Relaxed surfaces of TbCu2Al3 (P6/mmm)

Miller indices refer to the conventional cell with roughly a = 5.3 Å, c = 4.0 Å. A slab's termination, or an adsorbate's site, needn't be the most stable one. Unless it was free, the lattice is the bulk crystal's, which may come from another functional.

A (0001) slab (9 Al, 6 Cu and 3 Tb atoms), relaxed in r2SCAN with the first 9 atoms held:
18
Lattice="5.3148 0 0 -2.6574 4.6028 0 0 0 25.4513" pbc="T T F"
Al 2.657 0 6.386
Al -1.329 2.301 6.386
Al 1.329 2.301 6.386
Tb 0 0 8.374
Cu 2.657 1.534 8.46
Cu 0 3.069 8.46
Al 2.657 0 10.469
Al -1.329 2.301 10.469
Al 1.329 2.301 10.469
Tb 0 0 12.513
Cu 2.657 1.534 12.493
Cu 0 3.069 12.493
Al 2.657 0 14.527
Al -1.329 2.301 14.527
Al 1.329 2.301 14.527
Tb 0 0 16.415
Cu 2.657 1.534 16.51
Cu 0 3.069 16.51

A (0001) slab with H added as an adsorbate (27 Al, 18 Cu, 1 H and 9 Tb atoms), relaxed in r2SCAN with the first 27 atoms held:
55
Lattice="0 9.2055 0 -7.9722 4.6028 0 0 0 25.4513" pbc="T T F"
Al -3.986 2.301 6.386
Al -1.329 2.301 6.386
Al -5.315 4.603 6.386
Al 0 4.603 6.386
Al -6.644 6.904 6.386
Al -3.986 6.904 6.386
Al -1.329 6.904 6.386
Al -2.657 9.206 6.386
Al -6.644 11.507 6.386
Tb 0 0 8.374
Tb -2.657 4.603 8.374
Tb -5.315 9.206 8.374
Cu -2.657 1.534 8.46
Cu -5.315 3.069 8.46
Cu 0 3.069 8.46
Cu -5.315 6.137 8.46
Cu 0 6.137 8.46
Cu -2.657 7.671 8.46
Al -3.986 2.301 10.469
Al -1.329 2.301 10.469
Al -5.315 4.603 10.469
Al 0 4.603 10.469
Al -6.644 6.904 10.469
Al -3.986 6.904 10.469
Al -1.329 6.904 10.469
Al -2.657 9.206 10.469
Al -6.644 11.507 10.469
Cu -2.648 1.541 12.493
Cu -5.314 3.08 12.493
Cu -0.034 3.09 12.484
Tb -2.657 4.603 12.536
Cu -5.279 6.118 12.484
Cu -0.002 6.125 12.494
Cu -2.667 7.663 12.494
Tb -5.31 9.214 12.497
Tb -0.005 9.196 12.496
Al -6.643 6.905 14.425
Al -3.983 2.306 14.519
Al -1.332 6.899 14.52
Al -2.657 9.205 14.516
Al -6.644 11.507 14.516
Al -1.318 2.295 14.553
Al -5.326 4.608 14.553
Al -3.998 6.912 14.559
Al -7.96 9.199 14.559
Tb -7.967 4.612 16.408
Tb -2.658 4.603 16.413
Tb -5.317 9.202 16.402
Cu -5.398 6.17 16.526
Cu 0 6.184 16.518
Cu -7.902 7.616 16.526
Cu -2.617 7.695 16.518
Cu -2.695 10.719 16.515
Cu -5.314 12.231 16.515
H -6.695 6.815 17.46

A (0001) slab with H added as an adsorbate (27 Al, 18 Cu, 1 H and 9 Tb atoms), relaxed in r2SCAN with the first 27 atoms held:
55
Lattice="0 9.2055 0 -7.9722 4.6028 0 0 0 25.4513" pbc="T T F"
Al -3.986 2.301 6.386
Al -1.329 2.301 6.386
Al -5.315 4.603 6.386
Al 0 4.603 6.386
Al -6.644 6.904 6.386
Al -3.986 6.904 6.386
Al -1.329 6.904 6.386
Al -2.657 9.206 6.386
Al -6.644 11.507 6.386
Tb 0 0 8.374
Tb -2.657 4.603 8.374
Tb -5.315 9.206 8.374
Cu -2.657 1.534 8.46
Cu -5.315 3.069 8.46
Cu 0 3.069 8.46
Cu -5.315 6.137 8.46
Cu 0 6.137 8.46
Cu -2.657 7.671 8.46
Al -3.986 2.301 10.469
Al -1.329 2.301 10.469
Al -5.315 4.603 10.469
Al 0 4.603 10.469
Al -6.644 6.904 10.469
Al -3.986 6.904 10.469
Al -1.329 6.904 10.469
Al -2.657 9.206 10.469
Al -6.644 11.507 10.469
Cu 0 3.088 12.497
Tb -2.66 4.606 12.51
Cu -5.319 6.132 12.487
Cu 0 6.124 12.498
Cu -2.648 7.672 12.482
Tb -5.312 9.209 12.51
Tb 0 9.197 12.5
Cu -2.653 10.734 12.487
Cu -5.325 12.275 12.482
Al -3.991 2.31 14.498
Al -1.332 2.3 14.514
Al -5.32 4.598 14.516
Al -6.64 6.903 14.514
Al -3.982 6.912 14.498
Al -1.328 6.904 14.523
Al -2.652 9.201 14.516
Al -6.644 11.507 14.523
Al 0 4.589 14.583
Tb 0 0.044 16.434
Tb -2.656 4.6 16.401
Tb -5.316 9.203 16.401
Cu 0 2.975 16.53
Cu -5.217 6.105 16.485
Cu 0 6.205 16.521
Cu -2.67 7.662 16.507
Cu -2.756 10.707 16.485
Cu -5.302 12.264 16.507
H 0 2.002 17.756

A (0001) slab with H added as an adsorbate (27 Al, 18 Cu, 1 H and 9 Tb atoms), relaxed in r2SCAN with the first 27 atoms held:
55
Lattice="0 9.2055 0 -7.9722 4.6028 0 0 0 25.4513" pbc="T T F"
Al -3.986 2.301 6.386
Al -1.329 2.301 6.386
Al -5.315 4.603 6.386
Al 0 4.603 6.386
Al -6.644 6.904 6.386
Al -3.986 6.904 6.386
Al -1.329 6.904 6.386
Al -2.657 9.206 6.386
Al -6.644 11.507 6.386
Tb 0 0 8.374
Tb -2.657 4.603 8.374
Tb -5.315 9.206 8.374
Cu -2.657 1.534 8.46
Cu -5.315 3.069 8.46
Cu 0 3.069 8.46
Cu -5.315 6.137 8.46
Cu 0 6.137 8.46
Cu -2.657 7.671 8.46
Al -3.986 2.301 10.469
Al -1.329 2.301 10.469
Al -5.315 4.603 10.469
Al 0 4.603 10.469
Al -6.644 6.904 10.469
Al -3.986 6.904 10.469
Al -1.329 6.904 10.469
Al -2.657 9.206 10.469
Al -6.644 11.507 10.469
Cu -2.653 1.537 12.493
Cu -5.315 3.069 12.481
Cu 0 3.069 12.496
Tb -2.662 4.605 12.504
Cu -5.319 6.139 12.493
Cu 0 6.132 12.493
Cu -2.657 7.671 12.481
Tb -5.311 9.208 12.504
Tb 0 9.201 12.504
Al -1.326 2.303 14.54
Al -5.313 4.596 14.511
Al 0 4.6 14.54
Al -6.646 6.905 14.54
Al -3.98 6.906 14.511
Al -1.333 6.909 14.511
Al -2.659 9.199 14.511
Al -6.639 11.512 14.511
Al -3.992 11.509 14.511
Tb 0 0.038 16.42
Tb -2.625 4.584 16.42
Tb -5.347 9.187 16.42
Cu -5.315 3.069 16.507
Cu 0 3.069 16.53
Cu -5.212 6.078 16.491
Cu 0 6.256 16.491
Cu -2.657 7.671 16.507
Cu -2.76 10.68 16.491
H 0 3.069 18.046
